Relaxed structures: P21/c La2SiO5(100) on R-3m RbTbSe2(10-14)

3 cells of La2SiO5(100) on 4 of RbTbSe2(10-14), with [01-1] along [3-2-1-1]; the film is strained by +2.4% and −3.2% in the plane and +0.8% along its normal. The learned potential PET-MAD placed the film on the substrate, for up to three pairs of terminations. DFT then relaxed up to 6 Å on each side of the interface, with the rest of the substrate held and the rest of the film rigid, and the same atoms of each slab alone.

The interface (72 La, 180 O, 24 Rb, 48 Se, 36 Si and 24 Tb atoms), relaxed in r2SCAN+rVV10:
384
Lattice="4.2151 9.2788 0 -12.6452 9.2788 0 0 0 57.6" pbc="T T F"
Se 0.002 2.417 7.271
Rb -10.532 8.933 7.264
Rb -6.317 8.933 7.264
Rb -2.102 8.933 7.264
Rb 2.113 8.933 7.264
Se -8.428 11.695 7.271
Se -4.213 11.695 7.271
Se 0.002 11.695 7.271
Se -8.43 6.226 7.716
Se -4.215 6.226 7.716
Se 0 6.226 7.716
Se -8.43 15.504 7.716
Tb -2.109 4.225 7.75
Tb -10.539 13.504 7.75
Tb -6.324 13.504 7.75
Tb -2.109 13.504 7.75
Se -2.108 4.298 10.507
Se -10.538 13.577 10.507
Se -6.323 13.577 10.507
Se -2.108 13.577 10.507
Rb 0.001 1.586 10.579
Tb -8.432 6.304 10.596
Tb -4.217 6.304 10.596
Tb -0.002 6.304 10.596
Rb -8.429 10.864 10.579
Rb -4.214 10.864 10.579
Rb 0.001 10.864 10.579
Tb -8.432 15.583 10.596
Se -10.539 8.229 10.807
Se -6.324 8.229 10.807
Se -2.109 8.229 10.807
Se 2.106 8.229 10.807
Se -8.43 6.204 13.503
Se -4.215 6.204 13.503
Se 0 6.203 13.503
Se -8.43 15.482 13.503
Rb -2.108 3.535 13.718
Tb -10.538 8.174 13.718
Tb -6.323 8.174 13.718
Tb -2.107 8.174 13.718
Tb 2.108 8.174 13.718
Rb -10.538 12.813 13.718
Rb -6.323 12.813 13.718
Rb -2.108 12.813 13.718
Se 0 0.866 13.933
Se -8.43 10.145 13.933
Se -4.215 10.145 13.933
Se 0 10.144 13.933
Se -10.538 8.118 16.611
Se -6.323 8.118 16.611
Se -2.108 8.118 16.611
Se 2.107 8.118 16.611
Tb 0 0.81 16.826
Rb -4.215 5.449 16.826
Rb 0 5.449 16.826
Tb -8.43 10.089 16.826
Tb -4.215 10.089 16.826
Tb 0 10.089 16.826
Rb -8.43 14.728 16.826
Rb -4.215 14.728 16.826
Se -2.108 2.78 17.041
Se -10.538 12.059 17.041
Se -6.323 12.059 17.041
Se -2.108 12.059 17.041
Se -0.011 0.673 19.684
Se -0.061 9.973 19.742
Se -8.343 10.058 19.745
Se -4.234 10.117 19.707
Rb -6.23 7.355 19.819
Tb -2.175 2.602 19.889
Se -0.043 4.616 19.925
Rb 2.051 7.311 19.935
Tb -10.511 11.905 19.884
Tb -2.081 12.041 19.931
Rb -2.194 7.36 19.98
Tb -6.296 12.143 19.993
Rb -6.283 16.654 20.054
Se -4.165 4.608 20.151
Se -4.138 14.05 20.159
Se -8.496 13.935 20.255
Tb -0.11 4.553 22.599
Se -10.796 11.718 22.746
Se -2.042 2.534 22.788
Rb 4.033 8.922 22.948
Rb -4.239 9.547 22.864
Se -2.12 12.016 22.929
Se -5.933 6.758 23.027
Se -6.145 12.371 23.015
Rb -7.948 9.535 23.094
Tb -3.907 14.324 23.073
Tb -4.117 4.568 23.193
Se 1.894 6.359 23.294
Se -2.027 6.539 23.307
Rb 0.033 9.315 23.305
Tb -8.821 13.621 23.251
Se -6.073 16.15 23.503
O -8.917 12.989 25.312
O -4.187 4.651 25.373
O -3.535 14.18 25.454
La -4.039 7.513 25.821
O -0.538 8.387 25.832
O -4.842 9.798 25.798
O -7.648 9.999 25.884
La -0.614 1.843 25.955
O -1.622 3.886 25.974
La -0.04 6.129 26.022
La -9.851 8.897 26.01
La -3.217 11.764 25.966
La -6.412 14.18 25.988
O 1.341 10.414 26.121
O -10.638 11.02 26.081
O -6.203 7.163 26.254
Si -10.03 12.508 26.407
O -8.198 15.423 26.406
O 1.223 4.091 26.524
Si -3.022 4.499 26.493
Si -7.417 6.144 26.523
Si -6.222 10.403 26.515
O -8.378 18.058 26.473
Si -0.01 9.69 26.627
O -5.737 11.999 26.598
O -8.907 6.829 26.67
O 1.926 7.259 26.677
O -1.351 10.663 26.677
O -2.542 6.056 26.811
Si -9.132 16.645 26.876
O -3.551 3.99 27.97
O -9.427 12.526 27.959
O -7.115 5.688 28.062
O -6.335 10.089 28.147
O -3.51 8.147 28.18
O -3.147 11.935 28.232
O -0.528 1.933 28.254
O -10.003 8.879 28.294
O 0.202 9.385 28.256
O -6.191 14.234 28.314
O -0.199 5.853 28.376
O -9.059 16.547 28.538
La 0.761 3.813 29.037
La -2.083 9.894 29.048
La -2.415 6.098 29.207
La -9.116 6.771 29.19
La -12.216 9.227 29.245
La -5.285 12.21 29.177
La 1.273 7.441 29.321
La -8.603 10.49 29.329
La 1.515 11.242 29.308
La -1.595 13.492 29.349
La -8.33 14.353 29.33
La -5.52 8.129 29.352
O 2.136 5.311 30.219
O -4.614 6.074 30.188
O -7.706 8.423 30.214
O -0.693 11.497 30.211
O -7.405 12.271 30.245
O -1.46 4.082 30.34
O 2.482 9.285 30.259
O -4.266 10.238 30.343
O -11 11.057 30.332
O -1.254 7.923 30.36
O -4.045 14.038 30.369
O -7.014 16.465 30.375
O -2.333 2.175 31.821
O 0.8 7.274 31.829
O -5.143 8.361 31.821
O -9.035 10.367 31.829
O -2.01 13.46 31.829
O -7.953 14.547 31.821
Si -1.765 3.716 31.914
Si -0.721 7.881 31.909
Si -4.575 9.902 31.914
Si -10.556 10.974 31.909
Si -3.531 14.067 31.909
Si -7.385 16.087 31.914
O -3.06 4.495 32.533
O -7.475 6.279 32.521
O -0.45 9.372 32.521
O -5.87 10.681 32.533
O -10.285 12.465 32.521
O -8.68 16.867 32.533
La 2.287 5.599 32.706
La -4.843 6.162 32.704
La -7.548 8.692 32.706
La 2.183 9.255 32.704
La -0.523 11.785 32.706
La -7.652 12.348 32.704
O -0.527 3.999 32.891
O -1.752 7.126 32.88
O -11.587 10.219 32.88
O -3.337 10.185 32.891
O -4.562 13.312 32.88
O -6.147 16.371 32.891
O -4.944 4.452 34.494
O 2.081 7.545 34.494
O -6.169 7.577 34.48
O -7.754 10.638 34.494
O 0.856 10.67 34.48
O -8.979 13.763 34.48
La 0.852 2.889 34.668
La -1.859 5.418 34.67
La -1.958 9.074 34.668
La -4.669 11.604 34.67
La -4.768 15.26 34.668
La -7.479 17.79 34.67
O -0.826 0.898 34.843
O -3.636 7.084 34.843
O -6.446 13.27 34.843
O 0.775 5.299 34.853
O -9.06 8.392 34.853
O -2.035 11.485 34.853
Si -2.122 1.678 35.459
Si 1.049 6.791 35.463
O -0.472 7.398 35.544
Si -4.932 7.864 35.459
Si -8.786 9.883 35.463
O -10.307 10.491 35.544
Si -1.761 12.976 35.463
O -3.282 13.584 35.544
Si -7.742 14.05 35.459
O -1.559 3.22 35.553
O -4.369 9.406 35.553
O -7.179 15.592 35.553
O 1.509 6.793 37.037
O -5.25 7.502 37.027
O -8.326 9.886 37.037
O 1.776 10.595 37.027
O -1.301 12.979 37.037
O -8.06 13.688 37.027
O 0.977 3.147 37.127
O -2.131 5.487 37.138
O -1.833 9.333 37.127
O -4.941 11.673 37.138
O -4.643 15.519 37.127
O -7.751 17.859 37.138
La -1.237 3.451 38.024
La -0.883 7.323 38.024
La -4.047 9.637 38.024
La -10.719 10.416 38.024
La -3.693 13.509 38.024
La -6.857 15.823 38.024
La -4.273 5.514 38.21
La -7.439 7.828 38.208
La 2.752 8.607 38.21
La -0.414 10.921 38.208
La -7.083 11.7 38.21
La -10.249 14.014 38.208
O -3.38 3.478 39.096
O -6.488 5.817 39.105
O 0.537 8.91 39.105
O -6.19 9.664 39.096
O -9.298 12.003 39.105
O -9 15.85 39.096
O -0.262 1.464 39.206
O 0.004 5.267 39.196
O -3.072 7.65 39.206
O -9.831 8.36 39.196
O -2.806 11.453 39.196
O -5.882 13.836 39.206
O 1.987 4.661 40.688
O -3.956 5.748 40.681
O -7.848 7.754 40.688
O 3.069 8.841 40.681
O -0.823 10.847 40.688
O -6.766 11.934 40.681
Si -0.578 1.102 40.774
Si 0.466 5.268 40.769
Si -3.388 7.288 40.774
Si -9.369 8.361 40.769
Si -2.344 11.453 40.769
Si -6.198 13.474 40.774
O -1.873 1.882 41.392
O 0.737 6.759 41.381
O -4.683 8.068 41.392
O -9.098 9.852 41.381
O -2.073 12.945 41.381
O -7.493 14.254 41.392
La -3.655 3.549 41.564
La -6.361 6.079 41.565
La 0.664 9.171 41.565
La -6.466 9.735 41.564
La -9.171 12.264 41.565
La -9.276 15.921 41.564
O -0.565 4.513 41.739
O -3.375 10.699 41.739
O -6.185 16.885 41.739
O -2.15 7.572 41.751
O -11.985 10.665 41.751
O -4.96 13.758 41.751
O -4.982 4.964 43.34
O 2.043 8.057 43.34
O -7.792 11.15 43.34
O -6.567 8.025 43.354
O 0.458 11.118 43.354
O -9.377 14.211 43.354
La -0.672 2.804 43.53
La -0.771 6.461 43.527
La -3.482 8.99 43.53
La -10.606 9.554 43.527
La -3.581 12.647 43.527
La -6.292 15.176 43.53
O -2.449 4.471 43.703
O -7.873 5.779 43.713
O -0.848 8.872 43.713
O -5.259 10.657 43.703
O -10.683 11.965 43.713
O -8.069 16.843 43.703
Si -3.745 5.251 44.319
Si -7.599 7.27 44.323
Si 3.28 8.344 44.319
Si -0.574 10.363 44.323
Si -6.555 11.437 44.319
Si -10.409 13.456 44.323
O -0.372 0.607 44.413
O 0.715 4.785 44.403
O -3.182 6.793 44.413
O -9.12 7.878 44.403
O -2.095 10.971 44.403
O -5.992 12.979 44.413
O -4.072 4.873 45.873
O -7.1 7.262 45.876
O 2.954 7.966 45.873
O -0.075 10.355 45.876
O -6.882 11.059 45.873
O -9.91 13.448 45.876
O -0.977 2.873 45.994
O -0.618 6.728 45.982
O -3.788 9.059 45.994
O -10.453 9.821 45.982
O -3.428 12.914 45.982
O -6.598 15.245 45.994
La 0.021 0.86 46.87
La 0.249 4.674 46.87
La -2.789 7.046 46.87
La -9.586 7.768 46.87
La -2.561 10.86 46.87
La -5.599 13.232 46.87
La -3.094 2.905 47.112
La -6.249 5.223 47.098
La 0.777 8.316 47.098
La -5.904 9.091 47.112
La -9.059 11.409 47.098
La -8.714 15.277 47.112
O -2.068 5.018 48.015
O 1.702 6.198 48.007
O -4.903 6.991 47.996
O -1.489 8.968 47.99
O -8.133 9.29 48.007
O 2.122 10.084 47.996
O -4.878 11.204 48.015
O -11.325 12.061 47.99
O -1.108 12.383 48.007
O -7.713 13.177 47.996
O -4.299 15.154 47.99
O -7.688 17.389 48.015
O -2.54 3.058 49.573
O 0.28 8.021 49.565
Si -1.184 8.788 49.625
O -5.35 9.244 49.573
O -9.555 11.114 49.565
Si -11.019 11.881 49.625
O -2.53 14.207 49.565
Si -3.994 14.974 49.625
O -8.16 15.43 49.573
Si -2.147 4.663 49.65
Si -4.957 10.849 49.65
Si -7.767 17.035 49.65
O 0.344 1.794 50.163
O -0.697 5.072 50.211
O -2.466 7.98 50.163
O -10.532 8.165 50.211
O -3.507 11.258 50.211
O -5.276 14.166 50.163
La 1.413 6.139 50.271
O -7.745 7.085 50.346
La -4.672 7.16 50.262
La -8.422 9.232 50.271
O -0.72 10.177 50.346
La 2.353 10.254 50.262
La -1.397 12.325 50.271
O -10.555 13.27 50.346
La -7.482 13.346 50.262
O -3.517 5.219 50.355
O 3.509 8.312 50.355
O -6.327 11.405 50.355

The strained slab of P21/c La2SiO5(100) alone (72 La, 180 O and 36 Si atoms), relaxed in r2SCAN+rVV10:
288
Lattice="4.2151 9.2788 0 -12.6452 9.2788 0 0 0 38.4" pbc="T T F"
O -1.996 3.771 6.927
O -0.591 8.083 6.934
O -4.807 9.956 6.927
O -10.426 11.176 6.934
O -3.4 14.269 6.934
O -7.617 16.142 6.927
La -0.839 1.819 7.074
O -4.818 3.895 7.074
La 0.094 5.927 7.066
O 2.208 6.988 7.074
O -5.857 7.18 7.12
La -3.649 8.004 7.074
La -9.741 9.019 7.066
O -7.628 10.081 7.075
O 1.168 10.274 7.119
La -2.716 12.112 7.066
O -8.667 13.366 7.12
La -6.459 14.19 7.074
Si -3.371 4.303 7.649
Si -6.181 10.489 7.649
Si -8.991 16.675 7.649
O 1.224 4.031 7.743
O -2.969 5.91 7.737
Si -7.135 6.37 7.67
O -8.611 7.124 7.743
O 4.056 9.003 7.737
Si -0.109 9.464 7.67
O -1.586 10.216 7.743
O -5.779 12.096 7.737
Si -9.945 12.557 7.67
O -0.6 1.97 9.335
O -3.447 3.939 9.282
O -0.188 5.853 9.327
O -6.824 6.179 9.305
O -3.41 8.156 9.335
O -10.023 8.946 9.327
O 0.202 9.272 9.305
O -6.257 10.125 9.283
O -2.998 12.039 9.327
O -9.633 12.365 9.305
O -6.22 14.342 9.335
O -9.067 16.311 9.283
La 0.744 3.739 10.212
La -2.419 6.055 10.197
La -9.091 6.832 10.212
La -12.254 9.148 10.197
La -2.066 9.924 10.212
La -5.229 12.241 10.197
La -5.763 4.291 10.447
La 1.262 7.384 10.447
La -5.528 8.107 10.446
La -8.573 10.477 10.447
La 1.497 11.2 10.446
La -8.338 14.293 10.446
O 2.128 5.326 11.323
O -4.526 6.094 11.312
O -7.707 8.419 11.323
O 2.499 9.187 11.312
O -0.682 11.512 11.323
O -7.336 12.28 11.312
O -1.442 4.091 11.435
O -1.221 7.889 11.432
O -4.252 10.277 11.435
O -11.056 10.982 11.432
O -4.031 14.075 11.432
O -7.062 16.463 11.435
O -2.333 2.174 12.904
O 0.8 7.273 12.912
O -5.143 8.36 12.904
O -9.035 10.366 12.912
O -2.01 13.459 12.912
O -7.953 14.546 12.904
Si -1.765 3.714 12.997
Si -0.721 7.879 12.992
Si -4.575 9.9 12.997
Si -10.556 10.972 12.992
Si -3.531 14.065 12.992
Si -7.385 16.086 12.997
O -3.06 4.494 13.616
O -7.475 6.277 13.604
O -0.45 9.37 13.604
O -5.87 10.68 13.616
O -10.285 12.463 13.604
O -8.68 16.866 13.616
La 2.287 5.597 13.789
La -4.843 6.161 13.787
La -7.548 8.69 13.789
La 2.183 9.254 13.787
La -0.523 11.783 13.789
La -7.653 12.347 13.787
O -0.527 3.998 13.975
O -1.752 7.124 13.963
O -11.587 10.217 13.963
O -3.337 10.184 13.975
O -4.562 13.31 13.963
O -6.147 16.37 13.975
O -4.944 4.451 15.578
O 2.081 7.544 15.578
O -6.169 7.576 15.563
O -7.754 10.637 15.578
O 0.856 10.669 15.563
O -8.979 13.762 15.563
La 0.852 2.887 15.751
La -1.859 5.416 15.754
La -1.958 9.073 15.751
La -4.669 11.602 15.754
La -4.768 15.259 15.751
La -7.479 17.788 15.754
O -0.826 0.897 15.926
O 0.775 5.297 15.937
O -3.636 7.083 15.926
O -9.06 8.39 15.937
O -2.035 11.483 15.937
O -6.446 13.269 15.926
Si -2.122 1.677 16.542
Si 1.049 6.789 16.546
Si -4.932 7.863 16.542
Si -8.786 9.882 16.546
Si -1.761 12.975 16.546
Si -7.742 14.049 16.542
O -1.559 3.218 16.637
O -0.472 7.397 16.627
O -4.369 9.404 16.637
O -10.307 10.49 16.627
O -3.282 13.583 16.627
O -7.179 15.59 16.637
O 1.509 6.792 18.12
O -5.25 7.501 18.11
O -8.326 9.884 18.12
O 1.776 10.594 18.11
O -1.301 12.977 18.12
O -8.06 13.687 18.11
O 0.977 3.146 18.21
O -2.131 5.486 18.221
O -1.833 9.332 18.21
O -4.941 11.671 18.221
O -4.643 15.518 18.21
O -7.751 17.857 18.221
La -1.237 3.45 19.108
La -0.883 7.322 19.108
La -4.047 9.636 19.108
La -10.719 10.415 19.108
La -3.693 13.508 19.108
La -6.857 15.822 19.108
La -4.273 5.513 19.293
La -7.439 7.827 19.292
La 2.752 8.605 19.293
La -0.414 10.92 19.292
La -7.083 11.698 19.293
La -10.249 14.013 19.292
O -3.38 3.477 20.179
O -6.488 5.815 20.188
O 0.537 8.908 20.188
O -6.19 9.663 20.179
O -9.298 12.001 20.188
O -9 15.849 20.179
O -0.262 1.462 20.29
O 0.004 5.265 20.279
O -3.072 7.648 20.29
O -9.831 8.358 20.279
O -2.806 11.451 20.279
O -5.882 13.834 20.29
O 1.987 4.66 21.771
O -3.956 5.747 21.764
O -7.848 7.752 21.771
O 3.069 8.84 21.764
O -0.823 10.845 21.771
O -6.766 11.932 21.764
Si -0.578 1.101 21.857
Si 0.466 5.266 21.852
Si -3.388 7.287 21.857
Si -9.369 8.359 21.852
Si -2.344 11.452 21.852
Si -6.198 13.473 21.857
O -1.873 1.881 22.476
O 0.737 6.757 22.464
O -4.683 8.067 22.476
O -9.098 9.85 22.464
O -2.073 12.943 22.464
O -7.493 14.253 22.476
La -3.655 3.548 22.647
La -6.361 6.077 22.649
La 0.664 9.17 22.649
La -6.466 9.733 22.647
La -9.171 12.263 22.649
La -9.275 15.919 22.647
O -0.565 4.511 22.823
O -2.15 7.57 22.834
O -11.985 10.664 22.834
O -3.375 10.697 22.823
O -4.96 13.756 22.834
O -6.185 16.883 22.823
O -4.982 4.963 24.423
O -6.567 8.024 24.437
O 2.043 8.056 24.423
O -7.792 11.149 24.423
O 0.458 11.117 24.437
O -9.377 14.209 24.437
La -0.672 2.803 24.613
La -0.771 6.46 24.611
La -3.482 8.989 24.613
La -10.606 9.553 24.611
La -3.581 12.646 24.611
La -6.292 15.175 24.613
O -2.449 4.47 24.786
O -7.873 5.777 24.796
O -0.848 8.87 24.796
O -5.259 10.655 24.786
O -10.683 11.963 24.796
O -8.069 16.841 24.786
Si -3.745 5.25 25.402
Si -7.599 7.269 25.406
Si 3.28 8.343 25.402
Si -0.574 10.362 25.406
Si -6.555 11.435 25.402
Si -10.409 13.455 25.406
O -0.372 0.605 25.497
O 0.715 4.784 25.487
O -3.182 6.791 25.497
O -9.12 7.877 25.487
O -2.095 10.97 25.487
O -5.992 12.977 25.497
O -4.072 4.872 26.956
O -7.1 7.261 26.959
O 2.954 7.965 26.956
O -0.075 10.354 26.959
O -6.882 11.058 26.956
O -9.91 13.447 26.959
O -0.977 2.872 27.077
O -0.618 6.727 27.065
O -3.787 9.058 27.077
O -10.453 9.82 27.065
O -3.428 12.912 27.065
O -6.598 15.244 27.077
La 0.022 0.858 27.954
La 0.249 4.673 27.953
La -2.788 7.044 27.954
La -9.586 7.766 27.953
La -2.561 10.859 27.953
La -5.598 13.23 27.954
La -3.094 2.904 28.195
La -6.248 5.222 28.181
La 0.777 8.315 28.181
La -5.904 9.09 28.195
La -9.059 11.408 28.181
La -8.714 15.275 28.195
O -2.068 5.016 29.098
O 1.702 6.196 29.09
O -4.903 6.99 29.08
O -1.489 8.967 29.073
O -8.133 9.289 29.09
O 2.122 10.083 29.08
O -4.878 11.202 29.098
O -11.325 12.06 29.073
O -1.108 12.382 29.09
O -7.713 13.176 29.08
O -4.299 15.153 29.073
O -7.688 17.388 29.098
O 0.28 8.019 30.648
O -9.555 11.112 30.648
O -2.53 14.205 30.648
O -2.54 3.057 30.656
Si -2.147 4.662 30.734
Si -1.184 8.786 30.709
O -5.35 9.243 30.656
Si -4.957 10.848 30.734
Si -11.019 11.879 30.709
Si -3.994 14.972 30.709
O -8.16 15.429 30.656
Si -7.767 17.034 30.734
O 0.344 1.792 31.246
O -2.466 7.978 31.246
O -5.276 14.164 31.246
O -0.697 5.07 31.294
La -4.672 7.159 31.345
O -10.532 8.163 31.294
La 2.353 10.252 31.345
O -3.507 11.256 31.294
La -7.482 13.345 31.345
O -3.517 5.218 31.438
La 1.413 6.138 31.354
O -7.745 7.083 31.429
O 3.509 8.311 31.438
La -8.422 9.231 31.354
O -0.72 10.176 31.429
O -6.327 11.404 31.438
La -1.397 12.324 31.354
O -10.555 13.269 31.429
